Relaxed structures from a DFT study of CH3C(CH3)O adsorbed on Al-terminated Al3Ti(110)

They can include metastable forms and reference structures, such as a clean host or a free molecule. Learned potentials proposed many of the starting structures, and made any amorphous part.

A slab (Al66C3H6OTi18), relaxed in rev-vdW-DF2 with the first 48 atoms held:
94
Lattice="10.842 0 0 -2.7105 12.9145 0 0 0 25" pbc="T T F"
Al 1.355 2.152 6
Al 4.066 2.152 6
Al 6.776 2.152 6
Al 9.487 2.152 6
Al -1.355 6.457 6
Al 1.355 6.457 6
Al 4.066 6.457 6
Al 6.776 6.457 6
Al -1.355 10.762 6
Al 1.355 10.762 6
Al 4.066 10.762 6
Al 6.776 10.762 6
Al 0 0 7.355
Ti 2.711 0 7.355
Al 5.421 0 7.355
Ti 8.132 0 7.355
Ti 0 4.305 7.355
Al 2.71 4.305 7.355
Ti 5.421 4.305 7.355
Al 8.132 4.305 7.355
Al 0 8.61 7.355
Ti 2.711 8.61 7.355
Al 5.421 8.61 7.355
Ti 8.131 8.61 7.355
Al 1.355 2.152 8.71
Al 4.066 2.152 8.71
Al 6.776 2.152 8.71
Al 9.487 2.152 8.71
Al -1.355 6.457 8.71
Al 1.355 6.457 8.71
Al 4.066 6.457 8.71
Al 6.776 6.457 8.71
Al -1.355 10.762 8.71
Al 1.355 10.762 8.71
Al 4.066 10.762 8.71
Al 6.776 10.762 8.71
Ti 0 0 10.066
Al 2.711 0 10.066
Ti 5.421 0 10.066
Al 8.132 0 10.066
Al 0 4.305 10.066
Ti 2.71 4.305 10.066
Al 5.421 4.305 10.066
Ti 8.132 4.305 10.066
Ti 0 8.61 10.066
Al 2.711 8.61 10.066
Ti 5.421 8.61 10.066
Al 8.131 8.61 10.066
Al 1.357 2.15 11.407
Al 4.078 2.142 11.407
Al 6.777 2.145 11.4
Al 9.49 2.153 11.409
Al 1.351 6.446 11.402
Al 9.478 6.448 11.405
Al 4.065 6.457 11.404
Al 6.771 6.457 11.405
Al -1.362 10.764 11.399
Al 1.361 10.767 11.386
Al 6.768 10.783 11.407
Al 4.07 10.776 11.499
Ti 2.73 0.009 12.761
Ti 0.001 4.305 12.778
Ti 5.42 4.313 12.783
Ti 2.669 8.583 12.756
Ti 8.12 8.608 12.776
Al 0.048 0.035 12.883
Al -0.031 8.577 12.933
Al 5.403 8.648 12.931
Ti 5.454 12.876 12.94
Al 2.711 4.316 12.968
Al 8.131 4.319 12.95
Al 2.723 12.862 12.987
Al 6.776 2.176 14.042
Al 1.25 10.74 14.023
Al 6.963 10.706 14.045
Al -1.314 10.78 14.044
Al 1.368 2.169 14.066
Al 4.076 2.16 14.057
Al 9.514 2.196 14.058
Al 1.339 6.457 14.055
Al 4.048 6.479 14.061
Al 6.763 6.462 14.058
Al 9.474 6.458 14.064
Al 3.793 10.507 14.284
O 5.827 11.855 14.853
C 4.83 11.272 15.822
H 6.394 0.207 15.976
H 6.053 9.486 16.208
C 4.213 12.401 16.618
C 5.565 10.317 16.748
H 7.699 0.033 17.187
H 6.338 10.851 17.334
H 3.482 11.995 17.334
H 4.854 9.862 17.454

A slab (Al66C3H6OTi18), relaxed in rev-vdW-DF2 with the first 48 atoms held:
94
Lattice="10.842 0 0 -2.7105 12.9145 0 0 0 25" pbc="T T F"
Al 1.355 2.152 6
Al 4.066 2.152 6
Al 6.776 2.152 6
Al 9.487 2.152 6
Al -1.355 6.457 6
Al 1.355 6.457 6
Al 4.066 6.457 6
Al 6.776 6.457 6
Al -1.355 10.762 6
Al 1.355 10.762 6
Al 4.066 10.762 6
Al 6.776 10.762 6
Al 0 0 7.355
Ti 2.711 0 7.355
Al 5.421 0 7.355
Ti 8.132 0 7.355
Ti 0 4.305 7.355
Al 2.71 4.305 7.355
Ti 5.421 4.305 7.355
Al 8.132 4.305 7.355
Al 0 8.61 7.355
Ti 2.711 8.61 7.355
Al 5.421 8.61 7.355
Ti 8.131 8.61 7.355
Al 1.355 2.152 8.71
Al 4.066 2.152 8.71
Al 6.776 2.152 8.71
Al 9.487 2.152 8.71
Al -1.355 6.457 8.71
Al 1.355 6.457 8.71
Al 4.066 6.457 8.71
Al 6.776 6.457 8.71
Al -1.355 10.762 8.71
Al 1.355 10.762 8.71
Al 4.066 10.762 8.71
Al 6.776 10.762 8.71
Ti 0 0 10.066
Al 2.711 0 10.066
Ti 5.421 0 10.066
Al 8.132 0 10.066
Al 0 4.305 10.066
Ti 2.71 4.305 10.066
Al 5.421 4.305 10.066
Ti 8.132 4.305 10.066
Ti 0 8.61 10.066
Al 2.711 8.61 10.066
Ti 5.421 8.61 10.066
Al 8.131 8.61 10.066
Al 1.36 2.14 11.402
Al 4.073 2.145 11.404
Al 9.487 2.15 11.407
Al 6.78 2.154 11.403
Al 1.349 6.461 11.387
Al 4.072 6.459 11.399
Al 6.784 6.478 11.407
Al -1.357 10.754 11.404
Al 1.343 10.752 11.408
Al 4.064 10.758 11.406
Al 6.771 10.764 11.407
Al 9.481 6.47 11.497
Ti 8.127 0.016 12.784
Ti 0.039 4.279 12.756
Ti 5.429 4.302 12.775
Ti 2.689 8.618 12.761
Ti 0.001 12.907 12.779
Al 2.739 4.272 12.935
Al 8.147 4.342 12.93
Al 5.371 8.644 12.885
Ti 8.096 8.57 12.939
Al -0.001 0.015 12.952
Al 5.418 0.009 12.967
Al -0.015 8.558 12.984
Al 1.456 6.435 14.023
Al 6.585 6.398 14.045
Al 4.02 6.476 14.045
Al -1.359 10.782 14.044
Al 1.37 2.148 14.057
Al 4.076 2.151 14.062
Al 6.783 2.161 14.055
Al 9.502 2.175 14.065
Al 1.344 10.767 14.058
Al 4.051 10.78 14.066
Al 6.744 10.806 14.057
Al -1.087 6.207 14.281
O 7.722 7.544 14.853
C 8.719 6.961 15.824
H -0.977 8.812 15.992
H 7.503 5.167 16.202
C -1.513 8.089 16.626
C 7.986 6 16.744
H 8.549 8.633 17.191
H 7.21 6.528 17.332
H -0.789 7.679 17.348
H 8.699 5.547 17.452

A slab (Al66C3H6OTi18), relaxed in rev-vdW-DF2 with the first 48 atoms held:
94
Lattice="10.842 0 0 -2.7105 12.9145 0 0 0 25" pbc="T T F"
Al 1.355 2.152 6
Al 4.066 2.152 6
Al 6.776 2.152 6
Al 9.487 2.152 6
Al -1.355 6.457 6
Al 1.355 6.457 6
Al 4.066 6.457 6
Al 6.776 6.457 6
Al -1.355 10.762 6
Al 1.355 10.762 6
Al 4.066 10.762 6
Al 6.776 10.762 6
Al 0 0 7.355
Ti 2.711 0 7.355
Al 5.421 0 7.355
Ti 8.132 0 7.355
Ti 0 4.305 7.355
Al 2.71 4.305 7.355
Ti 5.421 4.305 7.355
Al 8.132 4.305 7.355
Al 0 8.61 7.355
Ti 2.711 8.61 7.355
Al 5.421 8.61 7.355
Ti 8.131 8.61 7.355
Al 1.355 2.152 8.71
Al 4.066 2.152 8.71
Al 6.776 2.152 8.71
Al 9.487 2.152 8.71
Al -1.355 6.457 8.71
Al 1.355 6.457 8.71
Al 4.066 6.457 8.71
Al 6.776 6.457 8.71
Al -1.355 10.762 8.71
Al 1.355 10.762 8.71
Al 4.066 10.762 8.71
Al 6.776 10.762 8.71
Ti 0 0 10.066
Al 2.711 0 10.066
Ti 5.421 0 10.066
Al 8.132 0 10.066
Al 0 4.305 10.066
Ti 2.71 4.305 10.066
Al 5.421 4.305 10.066
Ti 8.132 4.305 10.066
Ti 0 8.61 10.066
Al 2.711 8.61 10.066
Ti 5.421 8.61 10.066
Al 8.131 8.61 10.066
Al 6.773 2.153 11.389
Al 9.485 2.152 11.384
Al -1.351 6.463 11.407
Al 1.358 6.456 11.403
Al 4.068 6.457 11.402
Al 6.776 6.463 11.408
Al -1.355 10.762 11.402
Al 1.355 10.76 11.404
Al 4.067 10.765 11.409
Al 6.775 10.764 11.408
Al 1.359 2.149 11.467
Al 4.059 2.151 11.459
Ti 0.001 12.883 12.738
Ti 8.137 0.003 12.77
Ti -0.013 4.319 12.753
Ti 5.444 4.313 12.757
Ti 2.714 8.601 12.791
Ti 8.133 8.615 12.784
Al 2.71 4.254 12.917
Al 8.139 4.33 12.944
Al 0.011 0.027 12.973
Al 5.42 0.02 12.977
Al 0.003 8.61 12.967
Al 5.424 8.607 12.973
Al 6.83 2.175 14.029
Al 9.473 2.176 14.025
Al 1.355 6.438 14.056
Al 4.073 6.426 14.056
Al -1.353 6.456 14.063
Al 6.778 6.453 14.062
Al -1.354 10.772 14.05
Al 1.359 10.773 14.06
Al 4.073 10.761 14.066
Al 6.778 10.768 14.06
Al 1.286 2.198 14.225
Al 4.179 2.229 14.266
O 3.617 2.182 15.916
C 2.195 2.138 16.11
H -0.552 12.881 16.29
H 2.042 4.298 16.381
C 1.828 0.856 16.848
C 1.782 3.367 16.91
H 0.741 0.779 17.014
H 0.7 3.377 17.113
H 2.333 0.844 17.832
H 2.323 3.368 17.875

A slab (Al66C3H6OTi18), relaxed in rev-vdW-DF2 with the first 48 atoms held:
94
Lattice="10.842 0 0 -2.7105 12.9145 0 0 0 25" pbc="T T F"
Al 1.355 2.152 6
Al 4.066 2.152 6
Al 6.776 2.152 6
Al 9.487 2.152 6
Al -1.355 6.457 6
Al 1.355 6.457 6
Al 4.066 6.457 6
Al 6.776 6.457 6
Al -1.355 10.762 6
Al 1.355 10.762 6
Al 4.066 10.762 6
Al 6.776 10.762 6
Al 0 0 7.355
Ti 2.711 0 7.355
Al 5.421 0 7.355
Ti 8.132 0 7.355
Ti 0 4.305 7.355
Al 2.71 4.305 7.355
Ti 5.421 4.305 7.355
Al 8.132 4.305 7.355
Al 0 8.61 7.355
Ti 2.711 8.61 7.355
Al 5.421 8.61 7.355
Ti 8.131 8.61 7.355
Al 1.355 2.152 8.71
Al 4.066 2.152 8.71
Al 6.776 2.152 8.71
Al 9.487 2.152 8.71
Al -1.355 6.457 8.71
Al 1.355 6.457 8.71
Al 4.066 6.457 8.71
Al 6.776 6.457 8.71
Al -1.355 10.762 8.71
Al 1.355 10.762 8.71
Al 4.066 10.762 8.71
Al 6.776 10.762 8.71
Ti 0 0 10.066
Al 2.711 0 10.066
Ti 5.421 0 10.066
Al 8.132 0 10.066
Al 0 4.305 10.066
Ti 2.71 4.305 10.066
Al 5.421 4.305 10.066
Ti 8.132 4.305 10.066
Ti 0 8.61 10.066
Al 2.711 8.61 10.066
Ti 5.421 8.61 10.066
Al 8.131 8.61 10.066
Al 1.345 2.147 11.418
Al 4.076 2.148 11.419
Al 6.786 2.143 11.408
Al 9.48 2.143 11.409
Al -1.353 6.455 11.402
Al 1.354 6.46 11.403
Al 4.066 6.459 11.404
Al 6.776 6.455 11.406
Al -1.358 10.764 11.411
Al 1.359 10.764 11.411
Al 4.058 10.769 11.381
Al 6.784 10.77 11.38
Ti 0.005 4.319 12.77
Ti 5.417 4.314 12.774
Ti 2.705 8.598 12.779
Ti 8.137 8.587 12.788
Ti 0.002 12.899 12.769
Al 0.017 0 12.924
Al 8.132 4.307 12.9
Al 2.696 12.912 12.923
Ti 8.133 0.025 13.034
Al 2.711 4.311 12.955
Al 0.001 8.606 12.971
Al 5.42 8.572 12.967
Al 6.603 2.25 14.042
Al 9.663 2.254 14.04
Al 4.035 10.706 13.992
Al 6.808 10.707 13.991
Al 1.41 2.135 14.07
Al 4.013 2.131 14.07
Al -1.349 6.45 14.059
Al 4.063 6.446 14.06
Al 6.775 6.444 14.065
Al 1.355 6.453 14.056
Al -1.347 10.759 14.06
Al 1.348 10.759 14.062
O 8.135 1.469 14.856
C 8.14 0.128 15.466
H 5.965 0.164 15.797
H 10.316 0.172 15.793
C 4.196 12.887 16.334
C 6.665 12.894 16.332
H 4.149 11.86 16.731
H 6.717 11.867 16.73
H 6.959 0.657 17.204
H 9.323 0.665 17.201

A slab (Al66C3H6OTi18), relaxed in rev-vdW-DF2 with the first 48 atoms held:
94
Lattice="10.842 0 0 -2.7105 12.9145 0 0 0 25" pbc="T T F"
Al 1.355 2.152 6
Al 4.066 2.152 6
Al 6.776 2.152 6
Al 9.487 2.152 6
Al -1.355 6.457 6
Al 1.355 6.457 6
Al 4.066 6.457 6
Al 6.776 6.457 6
Al -1.355 10.762 6
Al 1.355 10.762 6
Al 4.066 10.762 6
Al 6.776 10.762 6
Al 0 0 7.355
Ti 2.711 0 7.355
Al 5.421 0 7.355
Ti 8.132 0 7.355
Ti 0 4.305 7.355
Al 2.71 4.305 7.355
Ti 5.421 4.305 7.355
Al 8.132 4.305 7.355
Al 0 8.61 7.355
Ti 2.711 8.61 7.355
Al 5.421 8.61 7.355
Ti 8.131 8.61 7.355
Al 1.355 2.152 8.71
Al 4.066 2.152 8.71
Al 6.776 2.152 8.71
Al 9.487 2.152 8.71
Al -1.355 6.457 8.71
Al 1.355 6.457 8.71
Al 4.066 6.457 8.71
Al 6.776 6.457 8.71
Al -1.355 10.762 8.71
Al 1.355 10.762 8.71
Al 4.066 10.762 8.71
Al 6.776 10.762 8.71
Ti 0 0 10.066
Al 2.711 0 10.066
Ti 5.421 0 10.066
Al 8.132 0 10.066
Al 0 4.305 10.066
Ti 2.71 4.305 10.066
Al 5.421 4.305 10.066
Ti 8.132 4.305 10.066
Ti 0 8.61 10.066
Al 2.711 8.61 10.066
Ti 5.421 8.61 10.066
Al 8.131 8.61 10.066
Al 1.357 2.16 11.407
Al 4.063 2.152 11.403
Al 6.774 2.15 11.403
Al 9.484 2.158 11.408
Al -1.357 6.461 11.409
Al 1.357 6.456 11.405
Al 4.066 6.456 11.4
Al 6.776 6.458 11.408
Al -1.352 10.764 11.389
Al 6.778 10.762 11.384
Al 1.363 10.761 11.459
Al 4.062 10.758 11.466
Ti 2.71 8.578 12.739
Ti 2.688 0.009 12.757
Ti 8.146 0.012 12.754
Ti -0.003 4.314 12.787
Ti 5.419 4.293 12.789
Ti 8.127 8.613 12.77
Al -0.006 0.025 12.944
Al 2.712 12.864 12.917
Al 2.708 4.303 12.969
Al 8.129 4.305 12.972
Al 0.002 8.629 12.977
Al 5.411 8.637 12.973
Al -1.407 10.785 14.029
Al 6.792 10.785 14.025
Al 1.352 2.149 14.062
Al 4.061 2.121 14.057
Al 6.78 2.132 14.054
Al 9.484 2.151 14.065
Al 1.353 6.471 14.06
Al 4.066 6.463 14.05
Al 6.773 6.459 14.062
Al 9.478 6.461 14.064
Al 4.136 10.809 14.226
Al 1.243 10.836 14.263
O 1.805 10.791 15.913
C 3.227 10.748 16.111
H 3.264 8.577 16.292
H 3.376 12.909 16.382
C 3.593 9.467 16.85
C 3.636 11.979 16.911
H 4.68 9.392 17.017
H 4.719 11.99 17.116
H 3.088 9.455 17.834
H 3.094 11.979 17.876
